Relaxed structures: Fm-3m Al(100) on F-43m TaRuSb(110)

10 cells of Al(100) on 3 of TaRuSb(110), with [01-3] along [001]; the film is strained by +3.6% and −2.4% in the plane and −0.3% along its normal. The learned potential PET-MAD placed the film on the substrate, for up to three pairs of terminations. DFT then relaxed up to 6 Å on each side of the interface, with the rest of the substrate held and the rest of the film rigid, and the same atoms of each slab alone.

The interface (Al60Ru33Sb33Ta33), relaxed in r2SCAN+rVV10:
159
Lattice="0 6.1405 0 -13.0261 0 0 0 0 48" pbc="T T F"
Sb -13.023 2.966 6.931
Sb -8.681 2.966 6.931
Sb -4.339 2.966 6.931
Ru -10.851 4.646 7.242
Ru -6.508 4.646 7.242
Ru -2.166 4.646 7.242
Ta -13.024 6.138 7.243
Ta -8.682 6.138 7.243
Ta -4.34 6.138 7.243
Ta -10.854 3.086 9.213
Ta -6.511 3.086 9.213
Ta -2.169 3.086 9.213
Sb -10.855 0.018 9.338
Sb -6.513 0.018 9.338
Sb -2.171 0.018 9.338
Ru -8.684 1.496 9.283
Ru -4.342 1.496 9.283
Ru 0 1.496 9.283
Sb -8.684 3.068 11.426
Sb -4.342 3.068 11.426
Sb 0 3.068 11.426
Ru -10.855 4.607 11.46
Ru -6.513 4.607 11.46
Ru -2.171 4.607 11.46
Ta -13.024 6.13 11.472
Ta -8.682 6.13 11.472
Ta -4.34 6.13 11.472
Sb -10.855 0 13.61
Sb -6.513 0 13.61
Sb -2.171 0 13.61
Ru -8.684 1.535 13.61
Ru -4.342 1.535 13.61
Ru 0 1.535 13.61
Ta -10.855 3.07 13.61
Ta -6.513 3.07 13.61
Ta -2.171 3.07 13.61
Ta -8.684 0 15.781
Ta -4.342 0 15.781
Ta 0 0 15.781
Sb -8.684 3.07 15.781
Sb -4.342 3.07 15.781
Sb 0 3.07 15.781
Ru -10.855 4.605 15.781
Ru -6.513 4.605 15.781
Ru -2.171 4.605 15.781
Sb -10.855 0 17.952
Sb -6.513 0 17.952
Sb -2.171 0 17.952
Ru -8.684 1.535 17.952
Ru -4.342 1.535 17.952
Ru 0 1.535 17.952
Ta -10.855 3.07 17.952
Ta -6.513 3.07 17.952
Ta -2.171 3.07 17.952
Ta -8.684 0 20.123
Ta -4.342 0 20.123
Ta 0 0 20.123
Sb -8.684 3.07 20.123
Sb -4.342 3.07 20.123
Sb 0 3.07 20.123
Ru -10.855 4.605 20.123
Ru -6.513 4.605 20.123
Ru -2.171 4.605 20.123
Sb -10.855 0 22.294
Sb -6.513 0 22.294
Sb -2.171 0 22.294
Ru -8.684 1.535 22.294
Ru -4.342 1.535 22.294
Ru 0 1.535 22.294
Ta -10.855 3.07 22.294
Ta -6.513 3.07 22.294
Ta -2.171 3.07 22.294
Sb -13.023 3.08 24.449
Sb -8.681 3.092 24.441
Sb -4.335 3.083 24.447
Ta -13.024 0.005 24.466
Ta -8.681 0.016 24.462
Ta -4.329 0.002 24.463
Ru -10.853 4.614 24.474
Ru -6.509 4.61 24.482
Ru -2.164 4.607 24.486
Sb -10.828 0.031 26.627
Sb -6.529 0.018 26.627
Ru -13.022 1.534 26.591
Ru -4.327 1.518 26.571
Ru -8.664 1.571 26.591
Ta -10.861 3.096 26.623
Ta -6.496 3.104 26.64
Ta -2.164 3.068 26.651
Sb -2.137 6.119 26.672
Sb -8.694 3.146 28.7
Ta -4.335 6.031 28.697
Sb -4.373 2.913 28.785
Sb -13.002 2.977 28.777
Ru -10.888 4.691 28.815
Ta -12.986 6.095 28.836
Ta -8.644 0.134 28.89
Ru -2.16 4.572 28.909
Ru -6.5 4.721 28.894
Al -6.176 0.705 30.689
Al -10.6 0.037 30.858
Al -2.487 2.738 30.97
Al -8.682 1.874 31.093
Al -11.368 3.641 31.125
Al -5.262 3.977 31.142
Al -3.483 0.1 31.185
Al -12.97 1.351 31.185
Al -7.859 4.8 31.191
Al -1.056 5.033 31.199
Al -10.83 1.792 33.001
Al -4.427 1.932 32.974
Al -7.005 2.966 33.029
Al -1.758 0.676 33.143
Al -0.499 3.139 33.067
Al -9.61 4.267 33.106
Al -3.118 4.357 33.097
Al -12.162 5.526 33.114
Al -5.73 5.598 33.158
Al -8.284 0.522 33.259
Al -2.45 2.484 35.035
Al -5.038 3.693 35.04
Al -3.753 0.047 35.055
Al -12.83 1.25 35.056
Al -6.348 1.266 35.086
Al -8.968 2.462 35.075
Al -11.578 3.681 35.05
Al -7.617 4.853 35.103
Al -1.135 4.935 35.073
Al -10.246 6.122 35.085
Al -8.298 0.623 37.053
Al -1.785 0.623 37.053
Al -10.903 1.851 37.053
Al -4.39 1.851 37.053
Al -6.995 3.079 37.053
Al -0.482 3.079 37.053
Al -9.601 4.308 37.053
Al -3.088 4.308 37.053
Al -12.206 5.536 37.053
Al -5.693 5.536 37.053
Al -10.253 0.008 39.056
Al -3.74 0.008 39.056
Al -12.858 1.236 39.056
Al -6.345 1.236 39.056
Al -8.951 2.465 39.056
Al -2.438 2.465 39.056
Al -11.556 3.693 39.056
Al -5.043 3.693 39.056
Al -7.648 4.921 39.056
Al -1.135 4.921 39.056
Al -8.296 0.622 41.082
Al -1.783 0.622 41.082
Al -10.901 1.85 41.082
Al -4.388 1.85 41.082
Al -6.994 3.078 41.082
Al -0.48 3.078 41.082
Al -9.599 4.306 41.082
Al -3.086 4.306 41.082
Al -12.204 5.534 41.082
Al -5.691 5.534 41.082

The strained slab of Fm-3m Al(100) alone (Al60), relaxed in r2SCAN+rVV10:
60
Lattice="0 6.1405 0 -13.0261 0 0 0 0 24" pbc="T T F"
Al -10.22 0.024 7.053
Al -3.707 0.024 7.053
Al -12.825 1.252 7.053
Al -6.312 1.252 7.053
Al -8.917 2.48 7.053
Al -2.404 2.48 7.053
Al -11.523 3.708 7.053
Al -5.01 3.708 7.053
Al -7.615 4.936 7.053
Al -1.102 4.936 7.053
Al -8.266 0.638 9.042
Al -1.753 0.638 9.042
Al -10.871 1.866 9.042
Al -4.358 1.866 9.042
Al -6.963 3.094 9.042
Al -0.45 3.094 9.042
Al -9.569 4.322 9.042
Al -3.055 4.322 9.042
Al -12.174 5.551 9.042
Al -5.661 5.551 9.042
Al -10.22 0.024 11.021
Al -3.707 0.024 11.021
Al -12.825 1.252 11.021
Al -6.312 1.252 11.021
Al -8.917 2.481 11.021
Al -2.404 2.481 11.021
Al -11.523 3.709 11.021
Al -5.01 3.709 11.021
Al -7.615 4.937 11.021
Al -1.102 4.937 11.021
Al -8.266 0.639 13.006
Al -1.753 0.639 13.006
Al -10.871 1.867 13.006
Al -4.358 1.867 13.006
Al -6.964 3.095 13.006
Al -0.451 3.095 13.006
Al -9.569 4.323 13.006
Al -3.056 4.323 13.006
Al -12.174 5.551 13.006
Al -5.661 5.551 13.006
Al -10.221 0.024 15.009
Al -3.708 0.024 15.009
Al -12.827 1.252 15.009
Al -6.314 1.252 15.009
Al -8.919 2.48 15.009
Al -2.406 2.48 15.009
Al -11.524 3.708 15.009
Al -5.011 3.708 15.009
Al -7.616 4.936 15.009
Al -1.103 4.936 15.009
Al -8.264 0.637 17.035
Al -1.751 0.637 17.035
Al -10.87 1.865 17.035
Al -4.356 1.865 17.035
Al -6.962 3.093 17.035
Al -0.449 3.093 17.035
Al -9.567 4.321 17.035
Al -3.054 4.321 17.035
Al -12.172 5.549 17.035
Al -5.659 5.549 17.035
